Relaxed structures from a DFT study of the Ta vacancy on Al/Ta-terminated D022 Al3Ta(112)

They can include metastable forms and reference structures, such as a clean host or a free molecule. Learned potentials proposed many of the starting structures, and made any amorphous part.

A slab (Al60Ta19), relaxed in r2SCAN with the first 32 atoms held:
79
Lattice="10.0868 5.4239 0 0 10.8478 0 0 0 24" pbc="T T F"
Al 1.732 1.356 6.5
Al 4.254 2.712 6.5
Al 1.732 4.068 6.5
Al 6.775 4.068 6.5
Ta 4.254 5.424 6.5
Ta 9.297 5.424 6.5
Al 1.732 6.78 6.5
Al 6.775 6.78 6.5
Al 4.254 8.136 6.5
Al 9.297 8.136 6.5
Al 1.732 9.492 6.5
Al 6.775 9.492 6.5
Ta 4.254 10.848 6.5
Ta 9.297 10.848 6.5
Al 6.775 12.204 6.5
Al 9.297 13.56 6.5
Ta 0.669 2.712 8.787
Al 3.19 4.068 8.787
Al 0.669 5.424 8.787
Al 5.712 5.424 8.787
Al 3.19 6.78 8.787
Al 8.234 6.78 8.787
Ta 0.669 8.136 8.787
Ta 5.712 8.136 8.787
Al 3.19 9.492 8.787
Al 8.234 9.492 8.787
Al 0.669 10.848 8.787
Al 5.712 10.848 8.787
Al 3.19 12.204 8.787
Al 8.234 12.204 8.787
Ta 5.712 13.56 8.787
Al 8.234 14.916 8.787
Al 2.087 2.71 11.089
Al 4.618 4.064 11.068
Ta 2.099 5.424 11.064
Ta 7.158 5.424 11.08
Al 4.618 6.784 11.068
Al 9.663 6.77 11.097
Al 2.087 8.138 11.089
Al 7.146 8.134 11.095
Al 4.625 9.498 11.095
Al 9.665 9.493 11.084
Ta 2.093 10.848 11.094
Ta 7.145 10.848 11.083
Al 4.625 12.198 11.096
Al 9.665 12.203 11.084
Al 7.146 13.563 11.095
Al 9.663 14.926 11.097
Al 6.039 4.078 13.333
Al 3.522 5.425 13.339
Al 6.039 6.771 13.333
Al 1.031 1.383 13.395
Ta 3.542 2.706 13.368
Al 1.022 4.087 13.376
Al 1.022 6.761 13.375
Ta 3.541 8.143 13.368
Ta 8.584 8.112 13.417
Al 1.03 9.465 13.395
Al 6.051 9.484 13.408
Al 3.468 10.848 13.405
Al 8.538 10.848 13.378
Al 6.051 12.213 13.408
Ta 8.584 13.585 13.417
Al 8.655 5.425 13.486
Ta 4.982 5.426 15.531
Ta 10.028 10.848 15.541
Al 7.393 4.082 15.584
Al 7.393 6.769 15.584
Ta 4.962 10.849 15.569
Al 0.16 2.716 15.713
Al 2.525 4.117 15.687
Al 2.525 6.732 15.687
Al 0.161 8.134 15.713
Al 2.567 9.506 15.741
Al 7.552 9.54 15.719
Al 2.566 12.191 15.741
Al 7.552 12.158 15.718
Al 4.989 2.704 15.89
Al 4.99 8.146 15.889

A slab (Al60Ta19), relaxed in r2SCAN with the first 32 atoms held:
79
Lattice="10.0868 5.4239 0 0 10.8478 0 0 0 24" pbc="T T F"
Al 1.732 1.356 6.5
Al 4.254 2.712 6.5
Al 1.732 4.068 6.5
Al 6.775 4.068 6.5
Ta 4.254 5.424 6.5
Ta 9.297 5.424 6.5
Al 1.732 6.78 6.5
Al 6.775 6.78 6.5
Al 4.254 8.136 6.5
Al 9.297 8.136 6.5
Al 1.732 9.492 6.5
Al 6.775 9.492 6.5
Ta 4.254 10.848 6.5
Ta 9.297 10.848 6.5
Al 6.775 12.204 6.5
Al 9.297 13.56 6.5
Ta 0.669 2.712 8.787
Al 3.19 4.068 8.787
Al 0.669 5.424 8.787
Al 5.712 5.424 8.787
Al 3.19 6.78 8.787
Al 8.234 6.78 8.787
Ta 0.669 8.136 8.787
Ta 5.712 8.136 8.787
Al 3.19 9.492 8.787
Al 8.234 9.492 8.787
Al 0.669 10.848 8.787
Al 5.712 10.848 8.787
Al 3.19 12.204 8.787
Al 8.234 12.204 8.787
Ta 5.712 13.56 8.787
Al 8.234 14.916 8.787
Al 2.082 2.713 11.08
Al 4.623 4.067 11.09
Ta 2.108 5.429 11.07
Ta 7.15 5.417 11.111
Al 4.623 6.777 11.081
Al 9.66 6.772 11.102
Al 2.087 8.136 11.086
Al 7.144 8.133 11.075
Al 4.633 9.49 11.083
Al 9.665 9.487 11.066
Ta 2.094 10.846 11.109
Ta 7.15 10.848 11.075
Al 4.624 12.199 11.079
Al 9.663 12.204 11.076
Al 7.134 13.559 11.095
Al 9.662 14.94 11.105
Ta 3.534 2.703 13.337
Al 1.018 4.09 13.335
Ta 3.558 8.137 13.346
Al 1.016 1.385 13.413
Al 6.074 4.041 13.408
Al 3.601 5.426 13.41
Al 1.051 6.758 13.376
Al 6.096 6.804 13.373
Ta 8.572 8.128 13.363
Al 1.035 9.46 13.41
Al 6.062 9.49 13.382
Al 3.472 10.843 13.403
Al 8.561 10.832 13.368
Al 6.042 12.174 13.385
Ta 8.567 13.587 13.433
Al 8.596 5.436 13.537
Ta 4.968 10.805 15.55
Ta 10.082 10.835 15.525
Al 2.465 4.088 15.602
Al 0.105 2.677 15.722
Al 2.515 6.748 15.69
Al 7.661 6.688 15.722
Al 2.608 9.477 15.75
Al 7.572 9.477 15.694
Al 7.526 12.086 15.715
Al 2.603 12.206 15.746
Al 5.125 13.519 15.705
Ta 7.648 14.793 15.694
Al 5.192 5.42 15.847
Al 5.057 8.137 15.79
Al 0.129 8.203 15.784

A slab (Al60Ta19), relaxed in r2SCAN with the first 32 atoms held:
79
Lattice="10.0868 5.4239 0 0 10.8478 0 0 0 24" pbc="T T F"
Al 1.732 1.356 6.5
Al 4.254 2.712 6.5
Al 1.732 4.068 6.5
Al 6.775 4.068 6.5
Ta 4.254 5.424 6.5
Ta 9.297 5.424 6.5
Al 1.732 6.78 6.5
Al 6.775 6.78 6.5
Al 4.254 8.136 6.5
Al 9.297 8.136 6.5
Al 1.732 9.492 6.5
Al 6.775 9.492 6.5
Ta 4.254 10.848 6.5
Ta 9.297 10.848 6.5
Al 6.775 12.204 6.5
Al 9.297 13.56 6.5
Ta 0.669 2.712 8.787
Al 3.19 4.068 8.787
Al 0.669 5.424 8.787
Al 5.712 5.424 8.787
Al 3.19 6.78 8.787
Al 8.234 6.78 8.787
Ta 0.669 8.136 8.787
Ta 5.712 8.136 8.787
Al 3.19 9.492 8.787
Al 8.234 9.492 8.787
Al 0.669 10.848 8.787
Al 5.712 10.848 8.787
Al 3.19 12.204 8.787
Al 8.234 12.204 8.787
Ta 5.712 13.56 8.787
Al 8.234 14.916 8.787
Al 2.104 2.715 11.095
Al 4.62 4.078 11.096
Ta 2.115 5.424 11.08
Ta 7.137 5.424 11.094
Al 4.62 6.77 11.096
Al 9.669 6.774 11.095
Al 2.103 8.133 11.095
Al 7.131 8.134 11.089
Al 4.622 9.493 11.084
Al 9.662 9.488 11.067
Ta 2.102 10.848 11.083
Ta 7.144 10.848 11.064
Al 4.623 12.203 11.084
Al 9.662 12.208 11.067
Al 7.131 13.562 11.089
Al 9.669 14.922 11.095
Al 0.997 4.078 13.332
Al 0.996 6.771 13.332
Al 8.568 10.848 13.338
Al 1.01 1.365 13.408
Ta 3.542 2.737 13.416
Al 6.075 4.04 13.395
Al 8.512 5.424 13.405
Al 6.075 6.807 13.395
Ta 3.542 8.111 13.416
Ta 8.586 8.13 13.367
Al 1.009 9.484 13.407
Al 6.067 9.511 13.375
Al 3.497 10.848 13.377
Al 6.067 12.185 13.375
Ta 8.586 13.566 13.368
Al 3.613 5.424 13.485
Ta 4.987 10.848 15.54
Ta 10.028 10.848 15.529
Al 2.351 4.08 15.583
Ta 10.007 5.424 15.568
Al 2.35 6.767 15.583
Al 7.612 6.767 15.74
Al 5.207 8.139 15.713
Al 2.51 9.54 15.717
Al 7.571 9.541 15.686
Al 2.511 12.158 15.718
Al 7.57 12.155 15.687
Al 5.206 13.557 15.713
Al 7.612 14.929 15.74
Al 10.035 8.127 15.888
Al 10.034 13.569 15.889
